Relaxed structures: In(101) on WC-ended W2C(110) (ζ-Fe2N structure)

The metal film is strained to fit the substrate, and the learned potential PET-MAD placed it. DFT then relaxed the substrate's upper half and the film's two nearest planes, with the rest of the film rigid.

The strained film alone (36 In atoms), relaxed in r2SCAN+rVV10:
36
Lattice="-7.6788 5.1952 0 -7.6788 -5.1952 0 0 0 32.1268" pbc="T T F"
In -5.628 1.242 17.467
In -10.498 -2.373 17.734
In -7.996 -4.148 17.928
In -13.218 -0.854 17.982
In -5.909 -1.948 18.183
In -3.134 -0.446 18.224
In -8.406 -0.25 18.276
In -11.119 1.365 18.311
In -8.325 2.896 18.252
In -4.295 1.74 20.404
In -7.07 -3.924 20.878
In -9.385 -1.92 20.901
In -6.676 -0.048 20.893
In -4.537 -2.213 21.02
In -12.098 -0.338 20.954
In -9.491 1.377 21.008
In -7.017 3.24 20.98
In -2.093 -0.3 21.104
In -8.304 -2.227 23.765
In -10.863 -0.495 23.765
In -5.744 -0.495 23.765
In -13.423 1.237 23.765
In -8.304 1.237 23.765
In -3.184 1.237 23.765
In -10.863 2.968 23.765
In -5.744 2.968 23.765
In -8.304 4.7 23.765
In -9.074 -3.79 26.464
In -11.633 -2.059 26.464
In -6.514 -2.059 26.464
In -14.193 -0.327 26.464
In -9.074 -0.327 26.464
In -3.955 -0.327 26.464
In -11.633 1.405 26.464
In -6.514 1.405 26.464
In -9.074 3.136 26.464

The substrate's slab alone (24 C and 48 W atoms), relaxed in r2SCAN+rVV10:
72
Lattice="-7.6788 5.1952 0 -7.6788 -5.1952 0 0 0 32.1268" pbc="T T F"
C -6.541 -3.981 5.5
C -6.541 1.214 5.5
C -10.38 1.382 5.501
C -2.702 1.382 5.501
W -8.481 -4.616 5.801
W -8.481 0.579 5.801
W -12.321 2.018 5.8
W -4.642 2.018 5.8
C -11.707 -1.305 6.342
C -7.867 -1.293 6.342
C -4.028 -1.305 6.342
C -7.867 3.902 6.342
W -9.785 -2.133 6.638
W -13.625 -0.465 6.638
W -5.946 -0.465 6.638
W -9.785 3.062 6.638
W -7.132 -2.967 7.411
W -10.972 0.368 7.41
W -3.293 0.368 7.41
W -7.132 2.228 7.411
W -12.086 -2.178 8.35
W -4.407 -2.178 8.35
W -8.247 -0.42 8.35
W -8.247 4.775 8.35
W -9.476 -3.003 9.237
W -13.316 0.405 9.237
W -5.637 0.405 9.237
W -9.476 2.193 9.237
C -7.544 -3.87 9.292
C -11.383 1.272 9.292
C -7.544 1.325 9.292
C -3.704 1.272 9.292
W -6.804 -2.176 10.249
C -12.554 -1.299 10.202
C -8.715 -1.299 10.202
C -4.875 -1.299 10.202
W -10.644 -0.422 10.249
W -2.965 -0.422 10.249
W -6.804 3.019 10.249
C -8.715 3.896 10.202
W -7.963 -4.79 11.168
W -7.963 0.406 11.168
W -11.802 2.191 11.168
W -4.123 2.191 11.168
W -9.275 -2.168 12.063
W -13.114 -0.431 12.063
W -5.436 -0.431 12.063
W -9.275 3.028 12.063
C -8.491 -3.911 12.961
W -6.568 -2.922 13.005
W -10.407 0.323 13.005
W -2.728 0.323 13.005
C -12.331 1.312 12.961
C -8.491 1.284 12.961
C -4.652 1.312 12.961
W -6.568 2.273 13.005
W -11.501 -2.173 13.972
W -3.823 -2.173 13.972
W -7.662 -0.425 13.973
W -7.662 4.77 13.973
W -9.084 -3.071 14.72
W -12.923 0.473 14.72
W -5.245 0.473 14.72
W -9.084 2.124 14.72
W -6.267 -2.125 15.487
W -10.108 -0.474 15.487
W -2.429 -0.474 15.487
W -6.267 3.07 15.487
C -8.322 -1.461 15.747
C -12.161 -1.137 15.748
C -4.483 -1.137 15.748
C -8.322 3.734 15.747

The strained film alone (36 In atoms), relaxed in r2SCAN+rVV10:
36
Lattice="-7.6788 5.1952 0 -7.6788 -5.1952 0 0 0 32.1268" pbc="T T F"
In -8.114 -3.835 17.803
In -10.673 -2.103 17.803
In -5.554 -2.103 17.803
In -13.233 -0.371 17.803
In -8.114 -0.371 17.803
In -2.995 -0.371 17.803
In -10.674 1.36 17.803
In -5.554 1.36 17.803
In -8.114 3.092 17.803
In -6.382 -3.837 20.547
In -8.942 -2.106 20.547
In -3.823 -2.106 20.547
In -11.501 -0.374 20.547
In -6.382 -0.374 20.547
In -1.263 -0.374 20.547
In -8.942 1.358 20.547
In -3.823 1.358 20.547
In -6.382 3.089 20.547
In -10.011 -3.597 23.318
In -12.571 -1.865 23.318
In -7.452 -1.865 23.318
In -15.13 -0.133 23.318
In -10.011 -0.134 23.318
In -4.892 -0.134 23.318
In -12.571 1.598 23.318
In -7.452 1.598 23.318
In -10.011 3.33 23.318
In -8.222 -3.429 26.017
In -10.781 -1.697 26.017
In -5.662 -1.697 26.017
In -13.341 0.035 26.017
In -8.222 0.035 26.017
In -3.103 0.035 26.017
In -10.781 1.766 26.017
In -5.662 1.766 26.017
In -8.222 3.498 26.017
